Relaxed structures from a DFT study of these cases:
- an O vacancy with added N near the interface of amorphous Al2O3 on amorphous InGa3Zn2O8
- an O vacancy near the interface of amorphous Al2O3 on amorphous InGa3Zn2O8

They can include metastable forms and reference structures, such as a clean host or a free molecule. Learned potentials proposed many of the starting structures, and made any amorphous part.

A periodic cell (Al52Ga30In10NO157Zn20, charge +3), relaxed in r2SCAN:
270
Lattice="11 0 0 0 11 0 0 0 25.3497" pbc="T T T"
Ga 8.337 3.796 0.207
O 7.82 9.362 0.215
O 0.229 9.893 0.257
In 2.478 3.893 0.447
Zn 7.452 0.288 0.704
Zn 3.587 0.74 0.706
O 5.834 7.129 0.94
Ga 9.534 9.088 0.902
Ga 5.543 5.177 0.961
Ga 3.224 7.268 1.04
O 5.73 3.148 1.221
O 8.874 5.374 1.176
O 3.678 5.468 1.153
In 10.877 6.142 1.207
O 1.393 7.725 1.22
O 9.004 2.756 1.603
O 0.351 0.967 1.728
Zn 10.943 2.857 1.688
O 2.936 2.316 1.752
Zn 1.411 9.748 1.837
O 3.176 10.366 1.981
O 8.925 10.536 2.124
O 6.214 0.341 2.228
O 0.745 4.473 2.339
O 9.787 7.759 2.293
Ga 6.014 2.095 2.655
Zn 8.224 6.431 2.716
O 3.884 7.886 2.69
O 5.989 5.414 2.82
Ga 10.233 0.397 3.082
Ga 5.591 7.25 3.058
Zn 8.667 3.764 3.165
O 7.227 7.985 3.286
Ga 2.773 2.003 3.518
O 0.298 9.812 3.509
In 7.247 10.005 3.481
Ga 3.817 9.957 3.602
O 4.618 2.51 3.934
O 7.302 2.517 3.902
Zn 4.746 4.571 3.944
O 0.993 6.74 3.873
Ga 10.689 8.016 3.874
Ga 1.226 4.839 4.086
O 8.754 5.291 4.248
O 10.063 1.81 4.279
Zn 2.873 7.117 4.295
O 2.833 0.442 4.5
O 5.398 9.882 4.534
O 1.716 2.961 4.643
O 3.079 5.177 4.702
O 8.599 10.709 4.935
O 5.047 7.185 5.018
O 2.942 8.912 5.03
Zn 1.362 10.114 5.029
Ga 8.35 1.586 5.131
Ga 5.447 2.476 5.619
O 10.228 8.152 5.624
O 5.898 4.243 5.686
Zn 10.856 2.838 5.838
O 0.498 4.759 5.836
Ga 4.637 8.789 5.947
O 6.685 1.232 6.097
In 7.89 5.019 6.126
O 8.819 2.937 6.424
Zn 4.889 5.897 6.387
Zn 2.808 0.689 6.538
In 2.424 4 6.577
Zn 10.852 6.434 6.599
In 9.085 9.56 6.633
O 1.236 10.535 6.849
O 4.001 2.28 6.881
O 4.471 10.502 7.04
O 7.072 9.202 7.198
Ga 6.31 10.857 7.247
O 1.117 2.535 7.441
O 9.2 5.938 7.413
O 1.458 7.155 7.46
O 6.41 5.97 7.624
O 4.389 8.063 7.727
Ga 1.13 8.915 7.733
O 3.726 5.121 7.756
O 8.975 0.3 7.959
In 8.113 2.238 8.318
O 10.309 8.981 8.316
O 6.258 1.115 8.668
Ga 4.554 1.86 8.657
Zn 3.007 6.8 8.661
In 6.314 7.771 8.765
Ga 4.04 9.741 8.767
Ga 5.529 4.824 8.932
Ga 0.458 2.657 9.138
Zn 8.866 5.161 9.125
O 2.289 9.245 9.127
O 7.206 3.955 9.159
O 3.579 0.541 9.429
O 9.73 3.252 9.431
Ga 9.721 10.921 9.626
O 4.523 3.344 9.7
Ga 9.711 7.858 9.653
O 5.609 9.547 9.783
O 0.258 0.944 9.915
O 4.977 6.314 9.921
O 7.991 7.256 9.871
O 1.54 3.859 10.101
O 10.336 6.225 10.137
Zn 1.791 10.878 10.072
Zn 6.586 0.097 10.472
O 8.366 0.917 10.528
O 2.419 6.991 10.721
O 9.928 9.409 10.768
Ga 3.151 3.386 10.922
In 0.958 5.573 11.149
In 8.905 2.752 11.388
Zn 3.954 0.289 11.685
O 2.655 1.811 11.717
Zn 7.831 6.423 11.671
Ga 4.399 6.468 11.693
O 2.535 10.097 11.71
O 5.603 1.105 11.823
Ga 2.231 8.37 12.02
O 8.272 4.59 12.117
O 3.52 4.78 12.07
O 6.08 6.992 12.329
O 10.634 2.631 12.486
Ga 9.895 9.017 12.559
Ga 1.145 1.539 12.748
O 8.505 7.899 12.944
O 0.539 8.115 12.912
O 3.573 7.577 13.004
O 0.4 5.396 13.145
Ga 6.155 1.882 13.344
O 8.025 2.15 13.481
Ga 6.699 8.268 13.528
O 5.988 3.7 13.57
O 0.827 10.968 13.657
Zn 4.114 4.179 13.783
Al 7.79 4.169 13.779
O 6.623 10.072 13.76
Al 0.04 3.828 13.902
N 9.774 10.538 13.87
O 1.492 2.791 14.019
Al 0.536 6.831 14.19
Ga 9.19 1.309 14.719
O 9.418 4.005 14.653
O 7.443 5.647 14.761
Al 3.649 7.506 14.834
O 9.638 9.779 14.851
O 5.473 1.397 15.037
O 4.184 5.721 15.034
O 3.201 9.354 15.006
O 2.007 6.694 15.076
O 5.774 7.645 15.095
Al 1.765 10.449 15.096
Al 6.403 10.872 15.284
O 10.324 7.117 15.41
O 3.296 3.442 15.55
Al 5.848 5.816 15.642
O 10.516 1.975 15.832
Al 1.547 2.51 15.801
O 0.766 4.263 15.813
Al 2.492 5.116 15.833
Al 8.715 6.433 15.754
O 7.973 0.459 15.897
O 2.258 0.895 15.97
Al 4.796 2.696 16.167
O 8.294 8.146 16.191
O 0.655 9.542 16.152
Al 10.031 8.728 16.316
Al 9.839 3.618 16.448
O 5.847 4.109 16.444
O 5.693 9.815 16.471
Al 4.003 9.412 16.612
Al 6.588 8.234 16.741
O 3.913 7.679 16.868
O 8.136 2.852 17.009
O 8.966 5.17 16.982
O 6.647 6.376 17.203
Al 7.317 4.386 17.408
Al 7.989 1.198 17.533
O 4.362 1.91 17.642
O 2.562 5.315 17.572
O 1.602 2.549 17.737
O 2.958 10.202 17.68
Al 2.735 1.016 17.92
Al 1.253 9.609 17.858
Al 2.895 6.971 18.141
O 10.394 3.457 18.224
O 10.204 9.047 18.178
O 1.429 7.934 18.3
O 6.567 0.595 18.352
Al 1.249 4.325 18.388
O 9.424 0.777 18.477
O 6.876 8.556 18.465
O 0.958 0.202 18.598
Al 10.984 1.786 18.569
O 0.156 5.707 18.642
Al 9.49 5.046 19.016
Al 7.281 6.848 18.951
O 7.542 4.76 19.118
O 9.026 6.85 19.134
Al 10.796 7.398 19.056
Al 5.167 1.556 19.229
Al 6.411 10.06 19.416
Al 9.49 10.231 19.392
O 3.436 0.944 19.678
O 3.536 6.775 19.749
O 4.776 9.336 19.699
O 5.982 2.908 20.147
O 1.99 4.214 20.066
O 6.019 6.447 20.128
O 0.549 1.891 20.265
O 7.995 10.062 20.262
Al 1.059 0.141 20.509
O 5.74 0.457 20.641
Al 6.188 4.698 20.555
O 2.172 9.722 20.607
O 9.831 4.662 20.719
Al 4.959 7.825 20.679
Al 3.85 10.485 20.699
Al 3.012 5.494 20.827
O 0.214 7.478 20.754
O 10.505 10.321 20.788
Al 1.405 3.011 21.26
Al 6.593 1.807 21.504
O 4.435 4.631 21.453
Al 0.108 5.779 21.592
Al 1.783 8.127 21.569
O 6.283 8.566 21.691
O 1.864 6.229 21.93
O 3.643 8.117 21.932
Al 7.653 9.549 21.935
O 8.277 2.317 21.971
O 7.223 4.865 22.059
Al 8.891 4.166 22.162
O 1.079 0.388 22.303
O 2.769 2.412 22.264
O 0.532 3.985 22.401
O 3.979 10.883 22.518
Al 10.679 10.166 22.61
Al 4.177 3.39 22.699
O 9.159 9.037 22.729
O 9.849 5.977 22.826
O 7.148 0.073 22.889
O 5.665 2.452 22.872
Al 2.557 0.796 23.076
O 0.874 8.819 23.051
Al 8.492 1.346 23.471
Al 6.617 5.735 23.485
Al 9.289 7.444 23.541
Al 4.238 7.882 23.547
Al 5.431 10.744 23.573
O 5.052 6.375 23.66
O 10.002 0.475 23.876
O 9.311 3.688 23.929
O 7.631 7.08 24.044
Al 0.071 3.968 24.063
O 5.399 9.098 24.24
O 4.057 3.456 24.462
O 2.149 0.53 24.737
O 2.894 8.011 24.694
Al 5.728 2.579 24.779
O 6.671 4.511 24.832
Al 1.055 8.379 24.784
O 5.165 0.834 24.939
O 7.553 1.905 24.886
O 0.941 5.174 25.006
O 10.286 7.686 24.992
O 0.575 2.603 25.077
Al 6.639 8.141 25.095
Al 0.42 0.757 25.207

A periodic cell (Al52Ga30In10NO157Zn20, charge +2, net moment 1 μB), relaxed in r2SCAN:
270
Lattice="11 0 0 0 11 0 0 0 25.3497" pbc="T T T"
Ga 8.346 3.865 0.209
O 7.861 9.373 0.224
O 0.285 9.904 0.278
In 2.502 3.901 0.429
Zn 7.55 0.323 0.691
Zn 3.601 0.68 0.689
O 5.593 7.185 0.705
Ga 5.533 5.223 0.946
Ga 9.588 9.091 0.913
Ga 3.443 7.335 1.003
O 8.95 5.431 1.117
O 5.789 3.189 1.2
O 3.679 5.46 1.169
In 10.98 6.181 1.232
O 1.518 7.719 1.197
O 8.968 2.791 1.602
O 2.999 2.297 1.676
Zn 10.913 2.868 1.685
O 3.312 10.088 1.715
O 0.381 0.992 1.754
Zn 1.461 9.698 1.883
O 8.992 10.549 2.128
O 6.269 0.342 2.168
O 0.783 4.457 2.313
O 9.862 7.785 2.306
Ga 6.025 2.082 2.604
Zn 8.298 6.411 2.693
O 6.02 5.496 2.781
O 3.945 7.814 2.784
Ga 10.31 0.369 3.128
O 7.256 7.991 3.074
Zn 8.654 3.688 3.226
Ga 5.631 7.266 3.323
Ga 2.82 2.006 3.449
Ga 3.878 9.858 3.434
In 7.298 10.002 3.437
O 0.39 9.824 3.579
O 7.263 2.442 3.943
O 4.647 2.538 3.861
Zn 4.765 4.57 3.865
O 0.965 6.719 3.858
Ga 10.719 8.065 3.924
O 2.888 0.338 4.117
Ga 1.269 4.821 4.054
O 8.748 5.254 4.236
O 10.032 1.827 4.269
Zn 2.802 7.137 4.315
O 5.44 9.788 4.4
O 1.751 2.943 4.577
O 3.117 5.208 4.666
O 8.626 10.677 4.936
O 2.977 8.905 5.042
Zn 1.619 10.329 5.087
Ga 8.341 1.529 5.176
O 5.213 7.216 5.166
Ga 5.522 2.465 5.539
O 5.927 4.277 5.59
O 10.073 8.014 5.609
Zn 10.765 2.906 5.795
O 0.538 4.715 5.807
Ga 4.655 8.854 5.949
In 7.846 5.025 6.113
O 6.718 1.223 6.201
O 8.798 2.913 6.438
Zn 4.848 5.844 6.404
In 2.478 3.89 6.489
Zn 10.78 6.348 6.559
O 4.074 2.438 6.717
In 9.129 9.562 6.66
O 0.629 10.321 6.688
O 4.569 10.448 6.991
O 7.108 9.155 7.23
O 1 2.497 7.433
O 9.177 5.812 7.427
Ga 6.344 10.811 7.382
O 1.376 7.042 7.468
Zn 1.583 0.646 7.665
O 3.67 5.084 7.743
O 6.355 5.946 7.674
Ga 0.918 8.754 7.722
O 4.263 8.036 7.756
O 8.847 0.258 8.078
In 8.008 2.233 8.33
Ga 4.445 1.9 8.424
O 10.159 8.805 8.364
Zn 2.943 6.726 8.647
O 6.124 1.15 8.723
Ga 3.889 9.767 8.651
In 6.196 7.801 8.757
O 3.14 0.722 8.874
O 2.08 9.445 8.935
Ga 5.474 4.807 8.957
Ga 0.374 2.732 9.181
O 7.148 3.946 9.233
Zn 8.734 5.172 9.156
O 9.646 3.242 9.411
O 4.505 3.28 9.644
O 0.253 0.886 9.69
O 5.48 9.664 9.661
Ga 9.541 7.848 9.771
Ga 9.586 10.966 9.778
O 1.583 3.946 9.902
O 7.822 7.239 9.928
O 4.882 6.29 9.951
O 10.135 6.199 10.285
Zn 1.876 10.995 10.298
Zn 6.275 0.228 10.554
O 8.199 0.998 10.597
O 2.26 6.956 10.695
Ga 3.122 3.366 10.819
O 9.759 9.405 10.847
In 0.829 5.479 11.121
In 8.909 2.783 11.407
O 2.943 9.86 11.378
O 2.502 1.78 11.519
Ga 4.336 6.444 11.713
Zn 7.756 6.392 11.715
O 10.852 3.21 12.05
O 3.506 4.705 12.049
Ga 2.183 8.351 11.965
O 5.329 1.017 12.072
O 8.227 4.58 12.182
O 10.461 0.581 12.431
O 6.012 6.997 12.374
Zn 3.636 0.241 12.524
Ga 1.084 1.641 12.712
Ga 9.797 9.084 12.684
O 3.467 7.512 13.028
O 8.472 7.882 13.04
O 0.549 8.303 13.006
O 0.48 5.585 13.201
Ga 6.205 1.837 13.414
N 9.913 10.897 13.445
O 1.915 0.141 13.518
Ga 6.668 8.279 13.55
O 8.089 2.141 13.587
O 6.013 3.654 13.642
Al 10.957 3.99 13.671
Al 7.801 4.135 13.841
Zn 4.155 4.187 13.759
O 6.612 10.08 13.82
O 1.195 2.812 14.091
Al 0.609 6.987 14.248
O 9.492 4.034 14.635
Ga 9.252 1.167 14.814
O 7.451 5.638 14.781
Al 3.679 7.5 14.857
O 4.197 5.717 15.035
O 5.555 1.393 15.144
O 5.774 7.651 15.121
O 3.279 9.307 15.117
Al 1.936 10.501 15.134
O 2.027 6.735 15.204
O 10.328 7.204 15.431
Al 6.444 10.85 15.362
O 3.28 3.424 15.479
Al 5.856 5.83 15.667
Al 8.7 6.478 15.761
O 10.513 1.944 15.946
Al 1.458 2.521 15.858
Al 2.52 5.112 15.875
O 8.08 0.292 15.975
O 0.523 9.705 16.034
O 2.252 0.951 16.067
O 0.821 4.275 16.096
O 8.316 8.268 16.122
Al 4.79 2.72 16.186
Al 9.901 3.639 16.439
Al 10.035 8.739 16.386
O 5.83 4.15 16.495
O 5.716 9.808 16.538
Al 4.05 9.363 16.741
Al 6.62 8.254 16.773
O 8.124 2.829 16.941
O 8.993 5.173 16.944
O 4.019 7.639 16.964
O 6.758 6.42 17.17
Al 7.357 4.371 17.391
Al 8.005 1.197 17.56
O 2.672 5.304 17.613
O 4.357 1.945 17.667
O 2.904 10.207 17.651
O 1.596 2.547 17.817
Al 1.201 9.652 17.813
Al 2.731 1.041 17.945
Al 2.903 6.973 18.156
O 1.424 7.955 18.192
O 10.234 9.081 18.183
O 10.347 3.466 18.253
Al 1.262 4.343 18.305
O 6.575 0.589 18.355
O 9.431 0.814 18.513
O 6.938 8.554 18.494
O 0.93 0.21 18.615
Al 10.982 1.819 18.598
O 0.184 5.724 18.59
Al 9.532 5.045 19.009
Al 7.32 6.838 18.963
Al 10.837 7.394 19.045
O 7.579 4.774 19.096
O 9.069 6.861 19.107
Al 5.186 1.54 19.231
Al 9.529 10.278 19.413
Al 6.431 10.031 19.482
O 4.751 9.342 19.607
O 3.444 0.927 19.678
O 3.504 6.814 19.78
O 6.038 2.887 20.129
O 1.95 4.255 20.056
O 6.007 6.428 20.079
O 0.541 1.895 20.294
O 8.043 10.14 20.266
Al 1.07 0.15 20.518
Al 6.194 4.683 20.538
O 5.749 0.44 20.64
Al 4.959 7.83 20.62
O 2.164 9.723 20.582
O 9.867 4.7 20.716
O 0.275 7.469 20.731
Al 3.845 10.452 20.692
Al 3.013 5.49 20.822
O 10.53 10.31 20.811
Al 1.403 3.042 21.25
O 4.44 4.588 21.373
Al 6.64 1.785 21.498
O 6.342 8.642 21.491
Al 0.15 5.791 21.613
Al 1.817 8.145 21.569
O 8.321 2.341 21.948
O 3.682 8.228 21.885
Al 7.696 9.589 21.923
O 7.252 4.88 22.026
O 1.911 6.25 21.962
Al 8.918 4.186 22.145
O 1.099 0.391 22.304
O 2.772 2.443 22.251
O 0.538 4.005 22.409
O 3.986 10.923 22.495
Al 10.71 10.175 22.633
Al 4.203 3.398 22.67
O 9.178 9.051 22.741
O 7.178 0.125 22.848
O 5.693 2.461 22.845
O 9.868 6.005 22.827
Al 2.57 0.83 23.065
O 0.903 8.824 23.054
Al 6.642 5.768 23.443
O 5.071 6.391 23.385
Al 8.547 1.411 23.47
Al 4.283 7.909 23.487
Al 5.45 10.813 23.531
Al 9.32 7.463 23.569
O 10.023 0.486 23.89
O 9.316 3.691 23.917
O 7.64 7.118 24.034
Al 0.078 3.976 24.074
O 5.478 9.137 24.108
O 4.095 3.498 24.429
O 2.964 8.02 24.644
O 2.16 0.568 24.718
Al 5.745 2.602 24.766
O 6.685 4.578 24.815
Al 1.136 8.387 24.794
O 5.17 0.868 24.908
O 7.571 1.931 24.867
O 0.964 5.178 24.993
O 10.34 7.709 24.999
O 0.559 2.609 25.087
Al 6.649 8.201 25.069
Al 0.452 0.763 25.238

A periodic cell (Al52Ga30In10NO157Zn20, charge +2, net moment 1 μB), relaxed in r2SCAN:
270
Lattice="11 0 0 0 11 0 0 0 25.3497" pbc="T T T"
Ga 8.306 3.898 0.245
O 7.832 9.365 0.21
O 0.283 9.916 0.283
In 2.506 3.897 0.427
Zn 7.443 0.288 0.593
O 5.563 7.201 0.643
Zn 3.596 0.665 0.687
Ga 5.523 5.243 0.932
Ga 9.575 9.105 0.895
Ga 3.47 7.36 0.964
O 3.672 5.473 1.137
O 8.959 5.468 1.068
O 5.813 3.196 1.184
In 10.997 6.208 1.223
O 1.536 7.735 1.167
O 8.973 2.82 1.6
O 3.005 2.287 1.676
Zn 10.916 2.874 1.692
O 3.309 10.063 1.703
O 0.377 1.001 1.773
Zn 1.451 9.685 1.892
O 8.994 10.546 2.108
O 6.262 0.339 2.16
O 0.784 4.466 2.3
O 9.87 7.797 2.294
Ga 6.032 2.083 2.588
Zn 8.301 6.401 2.665
O 6.016 5.511 2.762
O 3.967 7.796 2.779
Ga 10.296 0.361 3.139
O 7.269 7.973 3.073
Zn 8.684 3.657 3.258
Ga 5.644 7.268 3.384
Ga 3.887 9.831 3.419
In 7.313 9.993 3.402
Ga 2.825 1.988 3.453
O 0.397 9.828 3.599
O 4.652 2.537 3.844
O 0.947 6.723 3.845
O 7.264 2.434 3.938
Zn 4.766 4.571 3.851
Ga 10.707 8.073 3.929
Ga 1.259 4.819 4.041
O 2.91 0.314 4.114
O 8.761 5.256 4.216
O 10.015 1.849 4.27
Zn 2.794 7.12 4.274
O 5.458 9.706 4.365
O 1.738 2.921 4.575
O 3.102 5.198 4.615
O 8.67 10.667 4.89
O 2.993 8.869 5.041
Zn 1.65 10.309 5.112
Ga 8.332 1.506 5.175
O 5.254 7.159 5.228
Ga 5.545 2.452 5.513
O 5.944 4.273 5.561
O 10.08 8.015 5.63
Zn 10.763 2.901 5.815
O 0.52 4.72 5.789
Ga 4.67 8.817 5.942
O 6.707 1.159 6.144
In 7.862 5.016 6.088
O 8.772 2.921 6.44
In 2.458 3.872 6.465
Zn 4.866 5.762 6.47
Zn 10.797 6.356 6.572
In 9.161 9.586 6.65
O 4.1 2.468 6.694
O 0.654 10.317 6.712
O 4.587 10.416 6.96
O 7.158 9.15 7.231
O 9.179 5.796 7.418
Ga 6.347 10.796 7.406
O 0.992 2.518 7.477
O 1.298 7.089 7.589
O 3.555 5.101 7.708
Zn 1.545 0.648 7.756
O 6.385 5.801 7.754
O 4.298 8.02 7.777
Ga 0.916 8.814 7.832
O 8.919 0.314 8.002
In 8.079 2.241 8.338
Ga 4.47 1.962 8.403
O 10.15 8.981 8.492
Zn 2.962 6.735 8.605
Ga 3.923 9.773 8.642
O 6.162 1.227 8.675
In 6.236 7.772 8.739
O 3.205 0.744 8.831
O 2.122 9.492 9.009
Ga 5.62 4.776 9.156
Zn 8.864 5.215 9.187
Ga 0.403 2.708 9.256
O 9.7 3.273 9.481
O 7.269 3.898 9.514
O 5.581 9.722 9.551
O 0.348 0.844 9.682
O 4.501 3.316 9.662
Ga 9.67 10.948 9.696
O 7.873 7.232 9.914
Ga 9.561 7.937 9.876
O 4.97 6.287 9.98
O 1.537 3.915 10.08
O 10.261 6.297 10.239
Zn 2.143 0.113 10.402
Zn 6.302 0.276 10.524
O 8.243 0.979 10.506
O 2.46 7.036 10.723
Ga 3.135 3.335 10.903
O 9.78 9.502 10.957
In 0.967 5.642 11.095
In 8.537 2.881 11.308
O 3.215 9.846 11.383
O 2.536 1.729 11.515
Zn 7.652 6.446 11.723
Ga 4.249 6.495 11.704
O 5.36 1.024 12.039
Ga 2.257 8.471 12.024
O 3.484 4.737 12.059
O 8.228 4.688 12.203
O 10.43 2.7 12.399
O 5.913 7.005 12.38
O 0.554 8.171 12.827
Ga 9.783 9.043 12.752
N 10.561 1.415 12.892
O 8.305 7.969 12.934
Zn 4.224 10.578 12.888
Ga 1.516 1.266 12.964
O 0.514 5.407 13.111
O 3.459 7.575 13.119
Ga 6.122 1.91 13.411
O 7.98 2.146 13.502
O 5.981 3.728 13.616
Ga 6.548 8.258 13.571
O 2.235 10.762 13.65
Zn 4.132 4.242 13.783
Al 7.797 4.158 13.845
O 6.06 10.043 13.798
O 1.448 2.763 13.968
Al 0.082 3.908 13.952
Al 0.661 6.877 14.104
O 9.717 10.101 14.255
Ga 9.323 1.024 14.536
O 9.449 4.061 14.63
O 7.444 5.647 14.806
Al 3.703 7.535 14.984
O 5.43 1.422 15.118
O 4.191 5.746 15.072
O 10.271 7.246 15.085
O 2.004 6.751 15.187
O 5.808 7.637 15.188
O 3.511 9.27 15.325
Al 2.156 10.387 15.407
Al 6.281 10.863 15.376
O 3.282 3.47 15.514
O 0.788 4.294 15.723
Al 5.857 5.838 15.703
Al 8.768 6.476 15.717
Al 9.986 8.986 15.678
O 7.955 0.378 15.812
O 10.503 1.957 15.778
Al 1.504 2.548 15.8
Al 2.5 5.131 15.84
O 2.291 1.012 16.038
O 8.37 8.249 16.092
O 0.615 9.638 16.063
Al 4.756 2.741 16.213
Al 9.764 3.56 16.401
O 5.813 4.155 16.512
O 5.765 9.778 16.632
Al 6.725 8.252 16.781
O 8.095 2.857 16.929
O 9.011 5.192 16.942
O 4.016 7.532 17.068
O 6.765 6.398 17.213
Al 4.155 9.274 17.162
Al 7.343 4.415 17.39
Al 7.968 1.182 17.451
O 2.779 10.216 17.542
O 2.549 5.249 17.584
O 4.323 1.953 17.683
O 1.557 2.609 17.747
Al 1.048 9.603 17.843
Al 2.672 1.051 17.925
O 10.347 3.482 18.187
Al 2.82 6.891 18.172
O 6.569 0.611 18.336
O 1.431 7.938 18.258
O 10.283 9.119 18.324
O 9.413 0.83 18.408
Al 1.227 4.329 18.419
Al 10.949 1.825 18.549
O 6.97 8.53 18.517
O 0.919 0.257 18.583
O 0.174 5.737 18.617
Al 9.523 5.059 18.983
Al 7.314 6.819 18.984
Al 10.782 7.448 19.034
O 7.573 4.737 19.109
Al 5.178 1.527 19.214
O 9.046 6.838 19.151
O 4.643 9.324 19.339
Al 9.523 10.323 19.388
Al 6.421 9.981 19.503
O 3.369 0.927 19.657
O 3.494 6.743 19.768
O 1.95 4.254 20.107
O 5.994 6.397 20.087
O 0.515 1.945 20.248
O 6.037 2.822 20.178
O 8.034 10.271 20.249
Al 1.059 0.194 20.482
Al 6.193 4.631 20.531
Al 4.905 7.808 20.479
O 5.629 0.366 20.583
O 2.126 9.743 20.562
Al 3.828 10.45 20.636
O 9.884 4.692 20.693
O 0.232 7.469 20.749
O 10.499 10.404 20.816
Al 3.016 5.481 20.878
O 6.29 8.776 21.209
Al 1.384 3.021 21.273
O 4.442 4.561 21.385
Al 6.652 1.664 21.538
Al 1.768 8.178 21.536
Al 0.138 5.801 21.599
O 3.686 8.268 21.788
O 8.329 2.361 21.939
Al 7.658 9.645 21.866
O 7.249 4.876 22.017
O 1.901 6.281 21.979
Al 8.913 4.204 22.096
O 1.073 0.459 22.277
O 2.763 2.447 22.264
O 0.527 4.006 22.418
O 3.939 10.915 22.478
Al 10.675 10.24 22.608
O 7.051 0.13 22.741
Al 4.212 3.365 22.666
O 9.13 9.08 22.711
O 9.841 5.965 22.839
O 5.686 2.42 22.854
O 0.877 8.881 23.034
Al 2.547 0.83 23.053
O 5.057 6.415 23.311
Al 6.62 5.777 23.408
Al 4.254 7.924 23.408
Al 9.31 7.48 23.528
Al 5.41 10.822 23.488
Al 8.749 1.732 23.554
O 10.045 0.553 23.917
O 9.321 3.585 23.911
O 7.62 7.138 23.967
O 5.485 9.126 24.004
Al 0.088 3.991 24.081
O 4.102 3.482 24.43
O 2.958 8.045 24.593
O 2.159 0.566 24.714
Al 5.741 2.575 24.755
O 6.686 4.617 24.804
Al 1.131 8.421 24.767
O 5.19 0.827 24.925
O 7.561 1.95 24.863
O 0.966 5.194 24.99
O 10.329 7.732 24.967
Al 6.628 8.205 25.009
O 0.579 2.626 25.1
Al 0.461 0.77 25.257
